Relaxed point defects in CaMgSiO4 (Pnma)

Each is one defect in a periodic cell, named by the atoms that it adds and removes. Nearby atoms may have rearranged, and its site needn't be the most stable one. Unless it was free, the lattice is the bulk crystal's, which may come from another functional.

Ru in place of one Mg atom (Ca16Mg15O64RuSi16, charge +1, atomic moments summing to 1 μB), loosely relaxed in HSE06:
112
Lattice="0 -6.3659 -9.6292 0 6.3659 -9.6292 11.0906 -6.3659 0" pbc="T T T"
O 1.58 -0.285 -17.965
Si 0.897 -1.628 -17.266
Mg 5.544 -3.18 -16.848
Si 10.237 -4.816 -16.422
O 9.495 -6.11 -15.769
O 9.487 -3.5 -15.823
O 0.877 -1.601 -15.665
O 0.601 1.573 -15.656
O 6.121 -4.777 -15.647
O 6.404 -1.587 -15.63
O 3.921 -3.47 -15.544
Si 4.657 -4.775 -14.879
Ca 3.086 -1.595 -14.536
Ca 8.025 -4.78 -14.355
Mg 0.01 -0.005 -14.425
Si 6.447 -1.591 -14.014
O 7.174 -6.651 -13.354
O 7.185 -2.899 -13.355
O 4.7 -4.773 -13.262
O 7.183 -0.288 -13.341
O 10.516 -7.963 -13.234
O 10.245 -4.763 -13.233
O 4.984 -1.595 -13.246
O 1.618 -2.905 -13.128
O 1.627 -0.293 -13.131
Si 0.89 -1.596 -12.467
Ca 2.519 -4.763 -12.169
Ca 2.487 1.585 -12.149
Mg 5.553 -6.364 -12.038
Mg 5.552 -3.185 -12.039
Mg 5.544 -0.003 -12.042
Ca 8.602 -7.946 -11.936
Ca 8.588 -1.618 -11.926
Si 10.205 -4.774 -11.614
O 9.457 -9.838 -10.921
O 9.47 -6.077 -10.949
O 0.577 -4.759 -10.851
O 9.478 -3.467 -10.942
O 0.848 -1.598 -10.851
O 6.397 -7.958 -10.814
O 6.119 -4.776 -10.827
O 6.407 -1.594 -10.816
O 0.58 1.595 -10.844
O 6.123 1.588 -10.829
O 0.783 4.848 -10.822
O 3.914 -6.077 -10.727
O 3.92 -3.468 -10.731
O 3.921 0.285 -10.732
O 3.923 2.893 -10.733
Si 4.654 -4.772 -10.063
Si 4.655 1.587 -10.064
Ca 3.108 -7.971 -9.754
Ca 3.072 -1.588 -9.735
Mg 11.076 -3.227 -9.617
Mg 0.017 -3.138 -9.645
Mg 0.001 0 -9.631
Ru 11.085 -0.004 -9.629
Ca 8.021 -4.778 -9.527
Ca 7.985 1.604 -9.508
Si 6.438 -7.953 -9.198
Si 6.439 -1.595 -9.2
O 7.17 -9.259 -8.529
O 7.172 -6.651 -8.531
O 7.172 -2.898 -8.531
O 7.179 -0.289 -8.535
O 10.31 -11.213 -8.44
O 4.97 -7.955 -8.433
O 10.512 -7.961 -8.417
O 4.685 -4.773 -8.446
O 10.245 -4.768 -8.412
O 4.974 -1.591 -8.435
O 10.515 -1.609 -8.409
O 4.696 1.591 -8.448
O 1.615 -2.899 -8.32
O 1.622 -0.29 -8.313
O 1.636 3.472 -8.342
Si 0.887 -1.592 -7.647
Ca 2.505 -4.749 -7.335
Ca 2.491 1.58 -7.326
Mg 5.549 -6.364 -7.221
Mg 5.54 -3.181 -7.223
Mg 5.539 -0.002 -7.224
Ca 8.606 -7.952 -7.114
Ca 8.573 -1.602 -7.093
Si 10.203 -4.771 -6.795
O 9.466 -6.073 -6.131
O 9.475 -3.461 -6.134
O 6.109 -4.772 -6.017
O 0.848 -1.603 -6.028
O 6.392 -1.594 -6
O 0.577 1.597 -6.028
O 3.91 -6.079 -5.922
O 3.908 -3.468 -5.907
O 3.918 0.284 -5.908
Si 4.646 -4.776 -5.248
Ca 3.067 -1.587 -4.907
Mg 11.083 -6.361 -4.837
Mg 0.001 -3.183 -4.816
Mg 0.001 3.183 -4.817
Ca 8.007 -4.772 -4.726
Si 6.435 -1.592 -4.383
O 7.172 -2.896 -3.719
O 10.492 -7.939 -3.606
O 4.689 -4.779 -3.632
O 10.217 -4.765 -3.598
O 4.971 -1.589 -3.615
O 1.598 -0.256 -3.493
O 1.605 -2.866 -3.44
Si 0.856 -1.55 -2.84
Mg 5.549 -3.186 -2.414
Si 10.195 -4.737 -1.996
O 9.512 -6.081 -1.299

Ru in place of one Mg atom (Ca16Mg15O64RuSi16), relaxed in HSE06:
112
Lattice="0 -6.3659 -9.6292 0 6.3659 -9.6292 11.0906 -6.3659 0" pbc="T T T"
O 1.654 -0.316 -17.892
Si 0.904 -1.629 -17.26
Mg 5.545 -3.185 -16.855
Si 10.214 -4.779 -16.421
O 9.479 -6.086 -15.769
O 9.473 -3.475 -15.764
O 0.586 1.586 -15.656
O 6.123 -4.776 -15.644
O 0.864 -1.622 -15.647
O 6.402 -1.592 -15.629
O 3.924 -3.471 -15.542
Si 4.658 -4.775 -14.876
Ca 3.075 -1.594 -14.546
Mg 0.006 -0.004 -14.443
Ca 8.029 -4.774 -14.342
Si 6.444 -1.591 -14.012
O 7.17 -6.65 -13.354
O 4.7 -4.773 -13.26
O 7.179 -2.897 -13.347
O 7.176 -0.286 -13.345
O 10.519 -7.956 -13.233
O 10.239 -4.775 -13.225
O 4.978 -1.592 -13.246
O 1.63 -2.896 -13.128
O 1.63 -0.287 -13.135
Si 0.894 -1.591 -12.468
Ca 2.491 -4.776 -12.145
Ca 2.483 1.593 -12.144
Mg 5.55 -6.366 -12.037
Mg 5.552 -3.183 -12.038
Mg 5.549 0.002 -12.038
Ca 8.606 -7.949 -11.936
Ca 8.612 -1.597 -11.916
Si 10.198 -4.779 -11.607
O 9.454 -9.817 -10.94
O 9.464 -6.082 -10.941
O 0.573 -4.718 -10.885
O 9.465 -3.475 -10.94
O 0.854 -1.587 -10.851
O 6.399 -7.956 -10.816
O 6.125 -4.773 -10.828
O 6.398 -1.592 -10.814
O 0.575 1.588 -10.845
O 6.122 1.593 -10.825
O 0.845 4.746 -10.846
O 3.927 -6.078 -10.73
O 3.925 -3.469 -10.729
O 3.922 0.289 -10.73
O 3.922 2.901 -10.727
Si 4.659 -4.773 -10.063
Si 4.655 1.594 -10.062
Ca 3.054 -7.946 -9.742
Ca 3.066 -1.589 -9.743
Ru 0.005 -6.364 -9.63
Mg 0.004 -3.173 -9.632
Mg 0 0 -9.631
Mg 0 3.174 -9.631
Ca 8.027 -4.778 -9.52
Ca 8.039 1.58 -9.52
Si 6.437 -7.96 -9.2
Si 6.433 -1.593 -9.198
O 7.17 -9.267 -8.535
O 7.171 -6.656 -8.533
O 7.167 -2.898 -8.533
O 7.166 -0.288 -8.532
O 10.248 -11.113 -8.415
O 4.97 -7.959 -8.437
O 10.518 -7.954 -8.418
O 4.695 -4.774 -8.447
O 10.238 -4.781 -8.41
O 4.967 -1.593 -8.434
O 10.519 -1.647 -8.377
O 4.693 1.59 -8.445
O 1.628 -2.891 -8.323
O 1.628 -0.286 -8.321
O 1.638 3.45 -8.323
Si 0.893 -1.589 -7.654
Ca 2.481 -4.769 -7.347
Ca 2.486 1.582 -7.327
Mg 5.544 -6.369 -7.224
Mg 5.541 -3.183 -7.224
Mg 5.543 -0.001 -7.225
Ca 8.61 -7.959 -7.119
Ca 8.602 -1.591 -7.116
Si 10.199 -4.777 -6.794
O 9.462 -6.08 -6.126
O 9.463 -3.471 -6.134
O 6.114 -4.774 -6.016
O 0.854 -1.592 -6.037
O 6.393 -1.593 -6.002
O 0.574 1.589 -6.029
O 3.917 -6.08 -5.917
O 3.914 -3.469 -5.915
O 3.922 0.285 -5.908
Si 4.649 -4.775 -5.25
Ca 3.064 -1.593 -4.92
Mg 11.085 -6.362 -4.819
Mg 0.001 -3.184 -4.818
Mg 0.001 3.183 -4.817
Ca 8.017 -4.772 -4.716
Si 6.435 -1.591 -4.386
O 7.169 -2.896 -3.72
O 10.508 -7.954 -3.607
O 4.691 -4.774 -3.633
O 10.229 -4.746 -3.615
O 4.97 -1.59 -3.618
O 1.617 -2.892 -3.499
O 1.614 -0.281 -3.494
Si 0.879 -1.587 -2.84
Mg 5.548 -3.182 -2.407
Si 10.188 -4.738 -2.002
O 9.441 -6.052 -1.369

Ru in place of one Mg atom (Ca16Mg15O64RuSi16, charge -1, atomic moments summing to 1 μB), relaxed in HSE06:
112
Lattice="0 -6.3659 -9.6292 0 6.3659 -9.6292 11.0906 -6.3659 0" pbc="T T T"
O 1.961 -0.46 -17.622
Si 0.97 -1.662 -17.21
Mg 5.535 -3.191 -16.86
Si 10.188 -4.765 -16.414
O 9.457 -6.075 -15.755
O 9.46 -3.463 -15.726
O 0.565 1.585 -15.656
O 6.112 -4.777 -15.634
O 0.827 -1.689 -15.592
O 6.374 -1.622 -15.636
O 3.91 -3.48 -15.54
Si 4.645 -4.778 -14.868
Ca 3.049 -1.584 -14.581
Mg 11.088 -6.379 -14.448
Mg 11.084 -3.182 -14.442
Ca 8.02 -4.768 -14.332
Si 6.402 -1.609 -14.019
O 7.124 -0.298 -13.378
O 7.157 -6.64 -13.349
O 4.681 -4.78 -13.252
O 7.146 -2.905 -13.342
O 10.519 -7.938 -13.214
O 10.226 -4.764 -13.211
O 4.941 -1.609 -13.244
O 1.646 -2.88 -13.109
O 1.626 -0.27 -13.142
Si 0.9 -1.577 -12.462
Ca 2.44 -4.782 -12.106
Ca 2.474 1.602 -12.137
Mg 5.532 -6.365 -12.034
Mg 5.523 -3.185 -12.034
Mg 5.548 0.007 -12.036
Ca 8.603 -7.925 -11.932
Ca 8.597 -1.574 -11.922
Si 10.191 -4.762 -11.593
O 9.461 -9.743 -10.937
O 9.451 -6.065 -10.931
O 0.494 -4.716 -10.939
O 9.457 -3.46 -10.925
O 0.883 4.695 -10.856
O 6.397 -7.95 -10.812
O 6.118 -4.77 -10.826
O 0.867 -1.564 -10.845
O 6.369 -1.591 -10.813
O 0.566 1.59 -10.836
O 6.101 1.6 -10.816
O 3.926 -6.081 -10.721
O 3.911 -3.478 -10.713
O 3.907 0.292 -10.724
O 3.908 2.905 -10.717
Si 4.656 -4.779 -10.053
Si 4.64 1.599 -10.056
Ca 3.031 -7.938 -9.701
Ca 3.056 -1.592 -9.741
Mg 11.072 -9.566 -9.637
Mg 11.084 -6.366 -9.625
Ru 11.079 -0.002 -9.627
Ca 8.047 1.573 -9.552
Mg 0.006 3.2 -9.614
Ca 8.022 -4.773 -9.511
Si 6.439 -7.964 -9.195
Si 6.422 -1.587 -9.197
O 7.171 -9.271 -8.534
O 7.172 -6.657 -8.526
O 7.167 -2.888 -8.539
O 7.151 -0.283 -8.531
O 10.192 -11.061 -8.396
O 4.977 -7.965 -8.436
O 10.511 -7.955 -8.415
O 4.71 -4.775 -8.438
O 10.211 -4.8 -8.406
O 4.959 -1.596 -8.425
O 4.681 1.585 -8.438
O 1.621 -2.905 -8.327
O 10.582 -1.655 -8.31
O 1.628 -0.3 -8.32
O 1.623 3.382 -8.315
Si 0.888 -1.603 -7.659
Ca 2.483 -4.79 -7.328
Ca 2.477 1.561 -7.319
Mg 5.532 -6.373 -7.215
Mg 5.556 -3.181 -7.216
Mg 5.547 -0.001 -7.218
Ca 8.604 -7.967 -7.115
Ca 8.637 -1.583 -7.146
Si 10.178 -4.786 -6.789
O 9.453 -6.094 -6.109
O 9.433 -3.483 -6.142
O 6.138 -4.759 -6.006
O 0.854 -1.601 -6.041
O 6.397 -1.587 -5.998
O 0.561 1.575 -6.04
O 3.954 -6.069 -5.875
O 3.934 -3.462 -5.908
O 3.922 0.275 -5.903
Si 4.677 -4.759 -5.232
Ca 3.059 -1.598 -4.92
Mg 11.083 -6.349 -4.804
Mg 11.086 -3.181 -4.812
Ca 8.032 -4.783 -4.666
Si 6.433 -1.588 -4.382
O 10.258 -4.672 -3.662
O 7.169 -2.886 -3.711
O 10.513 -7.949 -3.598
O 4.705 -4.747 -3.615
O 4.966 -1.59 -3.617
O 1.617 -2.902 -3.526
O 1.622 -0.291 -3.497
Si 0.89 -1.599 -2.838
Mg 5.545 -3.174 -2.391
Si 10.108 -4.701 -2.045
O 9.104 -5.896 -1.644

Ru in place of one Mg atom (Ca16Mg15O64RuSi16, charge -2), loosely relaxed in HSE06:
112
Lattice="0 -6.3659 -9.6292 0 6.3659 -9.6292 11.0906 -6.3659 0" pbc="T T T"
O 1.944 -0.447 -17.627
Si 0.932 -1.633 -17.233
Mg 5.534 -3.222 -16.874
Si 10.194 -4.774 -16.431
O 9.457 -6.075 -15.757
O 9.468 -3.471 -15.742
O 6.335 -1.7 -15.657
O 0.567 1.584 -15.656
O 6.105 -4.797 -15.639
O 0.781 -1.692 -15.616
O 3.896 -3.503 -15.539
Si 4.639 -4.799 -14.87
Ca 3.033 -1.584 -14.609
Mg 11.073 -6.383 -14.45
Mg 0.023 -3.213 -14.388
Mg 11.076 -3.178 -14.44
Ca 8.021 -4.777 -14.328
Si 6.349 -1.68 -14.037
O 7.022 -0.348 -13.451
O 7.18 -6.651 -13.332
O 4.691 -4.809 -13.257
O 7.128 -2.94 -13.338
O 10.534 -7.94 -13.201
O 10.217 -4.762 -13.213
O 4.893 -1.679 -13.247
O 1.617 -0.24 -13.173
O 1.699 -2.83 -13.11
Si 0.921 -1.551 -12.462
Ca 2.431 -4.77 -12.13
Ca 2.456 1.602 -12.139
Mg 5.546 -6.377 -12.03
Mg 5.532 -3.202 -12.021
Mg 5.559 0.005 -12.047
Ca 8.646 -8.005 -11.886
Ca 8.621 -1.412 -11.892
Si 10.167 -4.747 -11.595
O 9.557 -9.79 -10.884
O 9.445 -6.061 -10.93
O 0.647 -4.633 -10.861
O 9.431 -3.441 -10.938
O 0.876 4.744 -10.859
O 6.401 -7.964 -10.808
O 6.125 -4.788 -10.818
O 6.365 -1.585 -10.808
O 0.899 -1.498 -10.847
O 0.543 1.622 -10.831
O 6.05 1.606 -10.796
O 3.934 -6.094 -10.718
O 3.93 -3.484 -10.701
O 3.875 0.285 -10.727
O 3.862 2.904 -10.709
Si 4.596 1.595 -10.052
Si 4.66 -4.793 -10.048
Ca 3.021 -7.926 -9.698
Ca 3.058 -1.604 -9.741
Ca 8.072 1.556 -9.653
Mg 11.086 -6.343 -9.62
Mg 0.01 -3.193 -9.644
Mg 11.061 -3.118 -9.64
Ca 8.022 -4.778 -9.506
Si 6.442 -7.985 -9.191
Si 6.425 -1.588 -9.193
O 7.175 -9.293 -8.542
O 7.176 -6.677 -8.518
O 7.176 -2.889 -8.535
O 7.147 -0.281 -8.53
O 10.223 -11.086 -8.41
O 4.975 -7.98 -8.44
O 10.523 -7.939 -8.404
O 4.726 -4.792 -8.432
O 10.171 -4.78 -8.376
O 4.965 -1.612 -8.415
O 10.564 -1.559 -8.383
O 4.641 1.578 -8.434
O 1.643 -2.882 -8.303
O 1.63 -0.28 -8.318
O 1.572 3.399 -8.328
Si 0.898 -1.583 -7.648
Ca 2.496 -4.784 -7.324
Ca 2.461 1.581 -7.326
Mg 5.554 -6.39 -7.197
Mg 5.593 -3.196 -7.193
Mg 5.546 -0.012 -7.219
Ca 8.609 -7.964 -7.101
Ca 8.65 -1.596 -7.138
Si 10.16 -4.78 -6.752
O 9.464 -6.1 -6.068
O 9.443 -3.479 -6.072
O 0.569 1.579 -6.055
O 6.176 -4.77 -5.979
O 0.866 -1.591 -6.031
O 6.413 -1.588 -5.986
O 3.978 -6.078 -5.872
O 3.958 -3.476 -5.904
O 3.915 0.258 -5.911
Si 4.712 -4.771 -5.224
Ca 3.073 -1.616 -4.915
Mg 0.037 0.045 -4.778
Ca 8.133 -4.85 -4.411
Si 6.456 -1.596 -4.368
O 7.178 -2.888 -3.686
O 10.521 -7.94 -3.607
O 4.699 -4.75 -3.606
O 10.514 -4.747 -3.571
O 4.98 -1.596 -3.614
O 1.602 -2.908 -3.517
O 1.683 -0.32 -3.508
Si 0.892 -1.584 -2.841
Mg 5.548 -3.187 -2.384
O 8.595 -5.538 -2.177
Si 10.129 -4.893 -1.936
Ru 10.986 -6.274 -0.172

P in place of one Si atom (Ca16Mg16O64PSi15, charge -1), loosely relaxed in r2SCAN:
112
Lattice="0 -6.3659 -9.6292 0 6.3659 -9.6292 11.0906 -6.3659 0" pbc="T T T"
O 1.627 -0.281 -17.949
Si 0.889 -1.584 -17.269
Mg 5.516 -3.179 -16.846
Si 10.191 -4.774 -16.412
O 9.461 -6.084 -15.743
O 9.46 -3.465 -15.744
O 0.871 -1.57 -15.65
O 0.571 1.591 -15.651
O 6.088 -4.775 -15.643
O 6.398 -1.64 -15.636
O 3.889 -3.466 -15.535
Si 4.626 -4.775 -14.868
Ca 3.056 -1.576 -14.54
Mg 11.083 -6.363 -14.424
Mg 11.083 -3.187 -14.424
Ca 8.01 -4.775 -14.342
Si 6.441 -1.617 -14.02
O 7.217 -0.339 -13.362
O 7.147 -6.617 -13.327
O 4.672 -4.774 -13.252
O 7.147 -2.933 -13.326
O 4.968 -1.595 -13.258
O 10.488 -7.963 -13.221
O 10.209 -4.774 -13.184
O 1.611 -2.897 -13.123
O 1.591 -0.303 -13.102
Si 0.859 -1.605 -12.445
Ca 2.46 -4.775 -12.156
Mg 5.591 0.009 -12.077
Ca 2.36 1.592 -12.099
Mg 5.539 -6.37 -12.023
Mg 5.539 -3.178 -12.022
Ca 8.587 -7.948 -11.904
Ca 8.586 -1.601 -11.903
Si 10.13 -4.773 -11.559
O 9.461 -9.831 -10.929
O 9.418 -6.084 -10.888
O 9.417 -3.463 -10.888
O 6.346 -8.021 -10.839
O 3.894 -6.084 -10.756
O 0.568 -4.774 -10.821
O 6.103 -4.775 -10.799
O 3.894 -3.465 -10.757
O 0.818 -1.605 -10.826
O 6.347 -1.529 -10.838
O 3.908 0.289 -10.792
O 0.516 1.592 -10.793
O 6.115 1.591 -10.841
O 3.908 2.894 -10.792
O 0.817 4.787 -10.826
Si 4.619 -4.774 -10.072
Si 4.634 1.591 -10.1
Ca 3.065 -7.966 -9.748
Ca 3.065 -1.583 -9.748
Mg 11.077 -9.551 -9.62
Mg 11.043 -6.369 -9.597
Mg 11.043 -3.18 -9.597
Mg 11.077 0.002 -9.62
Ca 8.02 1.592 -9.532
Ca 7.959 -4.774 -9.293
Si 6.408 -8.024 -9.218
Si 6.408 -1.525 -9.217
O 7.228 -6.77 -8.62
O 7.229 -2.778 -8.618
O 7.11 -9.339 -8.527
O 4.603 -4.773 -8.463
O 7.111 -0.21 -8.526
O 4.631 1.592 -8.477
O 10.237 -11.14 -8.403
O 4.954 -7.952 -8.427
O 10.507 -7.976 -8.397
O 10.254 -4.774 -8.376
O 4.954 -1.596 -8.427
O 10.507 -1.574 -8.397
O 1.627 -2.903 -8.32
O 1.613 -0.292 -8.318
O 1.613 3.474 -8.318
Si 0.888 -1.6 -7.641
Ca 2.497 -4.775 -7.379
Ca 2.462 1.591 -7.337
Mg 5.674 -6.261 -7.194
Mg 5.674 -3.288 -7.194
Mg 5.516 -0.004 -7.217
Ca 8.581 -7.935 -7.105
Ca 8.582 -1.614 -7.104
Si 10.217 -4.775 -6.754
O 6.771 -4.775 -6.679
O 9.526 -6.105 -6.1
O 9.526 -3.444 -6.1
O 0.87 -1.614 -6.022
O 6.398 -1.546 -6.006
O 0.607 1.591 -5.995
O 4.067 -6.024 -5.872
O 4.068 -3.525 -5.872
O 3.889 0.282 -5.906
P 3.925 -4.775 -4.867
Ca 3.056 -1.607 -4.911
Mg 11.073 -6.356 -4.787
Ca 7.859 -4.775 -4.841
Mg 11.073 -3.194 -4.788
Si 6.442 -1.567 -4.391
O 5.099 -4.774 -3.795
O 7.218 -2.845 -3.731
O 10.488 -7.953 -3.592
O 10.262 -4.774 -3.585
O 4.969 -1.588 -3.629
O 1.59 -2.881 -3.473
O 1.611 -0.287 -3.494
Si 0.858 -1.578 -2.815
Mg 5.592 -3.192 -2.448
Si 10.191 -4.774 -1.975
O 9.461 -6.084 -1.3

P in place of one Si atom (Ca16Mg16O64PSi15, atomic moments summing to 0.6 μB), loosely relaxed in r2SCAN:
112
Lattice="0 -6.3659 -9.6292 0 6.3659 -9.6292 11.0906 -6.3659 0" pbc="T T T"
O 1.655 -0.269 -17.921
Si 0.905 -1.581 -17.273
Mg 5.548 -3.187 -16.854
Si 10.216 -4.775 -16.422
O 9.479 -6.081 -15.753
O 9.479 -3.468 -15.753
O 0.867 -1.582 -15.654
O 6.12 -4.775 -15.647
O 6.408 -1.609 -15.645
O 0.591 1.591 -15.643
O 3.917 -3.462 -15.541
Si 4.652 -4.774 -14.878
Ca 3.081 -1.558 -14.547
Mg 11.085 -6.366 -14.435
Mg 11.084 -3.183 -14.435
Ca 8.028 -4.774 -14.341
Si 6.439 -1.594 -14.025
O 7.161 -0.284 -13.35
O 7.175 -6.651 -13.35
O 4.704 -4.774 -13.261
O 7.175 -2.899 -13.349
O 4.97 -1.602 -13.255
O 10.51 -7.964 -13.235
O 10.238 -4.774 -13.213
O 1.632 -2.89 -13.147
O 1.615 -0.285 -13.135
Si 0.887 -1.595 -12.466
Ca 2.479 -4.775 -12.176
Ca 2.42 1.591 -12.105
Mg 5.548 -6.364 -12.048
Mg 5.547 -3.186 -12.048
Mg 5.512 -0.01 -12.039
Ca 8.603 -7.964 -11.93
Ca 8.602 -1.585 -11.93
Si 10.178 -4.774 -11.594
O 9.475 -9.833 -10.941
O 9.448 -6.086 -10.932
O 9.448 -3.462 -10.932
O 6.102 1.591 -10.854
O 6.377 -7.983 -10.84
O 3.911 -6.085 -10.763
O 0.586 -4.774 -10.845
O 6.113 -4.775 -10.829
O 3.91 -3.465 -10.763
O 0.847 -1.599 -10.846
O 6.377 -1.569 -10.84
O 0.547 1.592 -10.811
O 0.847 4.78 -10.846
O 3.904 0.28 -10.71
O 3.905 2.902 -10.711
Si 4.631 -4.775 -10.086
Si 4.644 1.592 -10.059
Ca 3.061 -7.948 -9.745
Ca 3.061 -1.601 -9.744
Mg 0.014 -6.355 -9.626
Mg 11.079 -6.373 -9.619
Mg 0.013 -3.195 -9.626
Mg 11.079 -3.176 -9.619
Ca 8.017 -4.775 -9.506
Ca 8.027 1.591 -9.545
Si 6.436 -7.985 -9.224
Si 6.436 -1.565 -9.224
O 7.192 -6.685 -8.579
O 7.193 -2.865 -8.578
O 7.163 -9.288 -8.543
O 4.642 -4.775 -8.47
O 7.163 -0.262 -8.544
O 10.257 -11.14 -8.411
O 4.972 -7.96 -8.441
O 10.528 -7.978 -8.415
O 10.24 -4.774 -8.41
O 4.973 -1.589 -8.441
O 10.529 -1.571 -8.415
O 4.702 1.592 -8.44
O 1.655 -2.915 -8.292
O 1.626 -0.294 -8.319
O 1.627 3.475 -8.319
Si 0.904 -1.604 -7.644
Mg 5.589 -6.369 -7.282
Ca 2.545 -4.775 -7.256
Mg 5.59 -3.182 -7.283
Ca 2.484 1.591 -7.338
Mg 5.548 0.003 -7.226
Ca 8.61 -7.963 -7.123
Ca 8.611 -1.587 -7.123
Si 10.205 -4.774 -6.791
O 6.267 -4.776 -6.311
O 9.477 -6.087 -6.127
O 9.477 -3.462 -6.126
O 0.865 -1.601 -6.025
O 6.409 -1.577 -6.016
O 0.585 1.592 -6.025
O 3.918 0.279 -5.911
O 4.133 -6.008 -5.818
O 4.134 -3.542 -5.82
P 4.919 -4.774 -5.144
Ca 3.081 -1.625 -4.918
Mg 0.003 0 -4.819
Mg 0.003 3.183 -4.819
Ca 7.995 -4.775 -4.743
Si 6.44 -1.591 -4.396
O 7.163 -2.901 -3.721
O 10.509 -7.951 -3.606
O 4.452 -4.775 -3.582
O 10.245 -4.774 -3.604
O 4.971 -1.583 -3.626
O 1.614 -2.899 -3.505
O 1.632 -0.294 -3.518
Si 0.887 -1.589 -2.837
Mg 5.513 -3.175 -2.411
Si 10.207 -4.774 -1.985
O 9.475 -6.081 -1.312

P in place of one Si atom (Ca16Mg16O64PSi15, charge +1), loosely relaxed in HSE06:
112
Lattice="0 -6.3659 -9.6292 0 6.3659 -9.6292 11.0906 -6.3659 0" pbc="T T T"
O 1.632 -0.296 -17.947
Si 0.893 -1.601 -17.282
Mg 5.534 -3.192 -16.862
Si 10.196 -4.774 -16.416
O 9.466 -6.079 -15.749
O 9.466 -3.469 -15.748
O 0.862 -1.598 -15.665
O 0.578 1.592 -15.656
O 6.115 -4.775 -15.646
O 6.361 -1.556 -15.632
O 3.917 -3.469 -15.545
Si 4.652 -4.774 -14.877
Ca 3.041 -1.633 -14.526
Mg 11.086 -6.368 -14.442
Mg 11.086 -3.182 -14.442
Ca 8.024 -4.774 -14.334
Si 6.421 -1.583 -14.015
O 7.157 -6.662 -13.363
O 7.157 -2.888 -13.362
O 4.689 -4.774 -13.259
O 7.15 -0.276 -13.343
O 10.513 -7.96 -13.236
O 10.242 -4.774 -13.221
O 4.957 -1.585 -13.243
O 1.623 -2.899 -13.126
O 1.626 -0.291 -13.135
Si 0.884 -1.592 -12.465
Ca 2.473 -4.774 -12.122
Ca 2.428 1.591 -12.124
Mg 5.541 -6.356 -12.036
Mg 5.541 -3.193 -12.036
Mg 5.573 -0.052 -11.993
Ca 8.614 -7.953 -11.934
Ca 8.614 -1.597 -11.934
Si 10.187 -4.774 -11.606
O 9.457 -9.834 -10.936
O 9.456 -6.081 -10.941
O 9.456 -3.468 -10.94
O 6.114 1.591 -10.86
O 6.401 -7.947 -10.812
O 0.567 -4.774 -10.83
O 6.115 -4.774 -10.813
O 0.841 -1.59 -10.849
O 6.401 -1.603 -10.813
O 3.922 0.287 -10.765
O 0.56 1.592 -10.833
O 3.922 2.896 -10.766
O 0.842 4.771 -10.85
O 3.919 -6.08 -10.703
O 3.919 -3.469 -10.704
Si 4.648 1.592 -10.087
Si 4.654 -4.774 -10.043
Ca 3.051 -7.97 -9.751
Ca 3.052 -1.579 -9.752
Mg 11.079 -9.542 -9.628
Mg 11.077 -6.364 -9.625
Mg 11.077 -3.185 -9.625
Mg 11.078 -0.008 -9.628
Ca 8.032 -4.774 -9.532
Ca 8.023 1.592 -9.518
Si 6.438 -7.956 -9.197
Si 6.438 -1.593 -9.198
O 7.163 -9.261 -8.528
O 7.161 -6.647 -8.521
O 7.159 -2.903 -8.52
O 7.163 -0.288 -8.529
O 4.685 1.592 -8.472
O 10.243 -11.14 -8.403
O 4.964 -7.956 -8.439
O 10.516 -7.956 -8.41
O 4.7 -4.774 -8.413
O 10.22 -4.774 -8.402
O 4.965 -1.595 -8.438
O 10.516 -1.595 -8.41
O 1.632 -2.888 -8.318
O 1.622 -0.281 -8.326
O 1.621 3.463 -8.327
Si 0.893 -1.583 -7.652
Ca 2.416 -4.776 -7.388
Mg 5.556 -6.39 -7.256
Mg 5.556 -3.161 -7.253
Ca 2.465 1.591 -7.33
Mg 5.534 0.009 -7.233
Ca 8.615 -7.964 -7.11
Ca 8.615 -1.585 -7.111
Si 10.181 -4.774 -6.786
O 9.443 -6.076 -6.112
O 9.444 -3.473 -6.112
O 0.862 -1.587 -6.035
O 6.361 -1.628 -6.003
O 0.558 1.591 -6.024
O 3.923 -6.012 -5.851
O 6.027 -4.776 -5.948
O 3.922 -3.535 -5.851
O 3.918 0.286 -5.914
P 4.627 -4.773 -5.263
Ca 3.04 -1.549 -4.895
Mg 11.087 -6.365 -4.813
Mg 11.086 -3.185 -4.813
Ca 8.064 -4.775 -4.648
Si 6.42 -1.602 -4.386
O 4.672 -4.773 -3.744
O 7.149 -2.908 -3.713
O 10.514 -7.955 -3.607
O 10.234 -4.774 -3.584
O 4.957 -1.598 -3.613
O 1.626 -2.893 -3.506
O 1.623 -0.284 -3.496
Si 0.884 -1.592 -2.836
Mg 5.573 -3.131 -2.363
Si 10.194 -4.774 -1.966
O 9.457 -6.081 -1.307
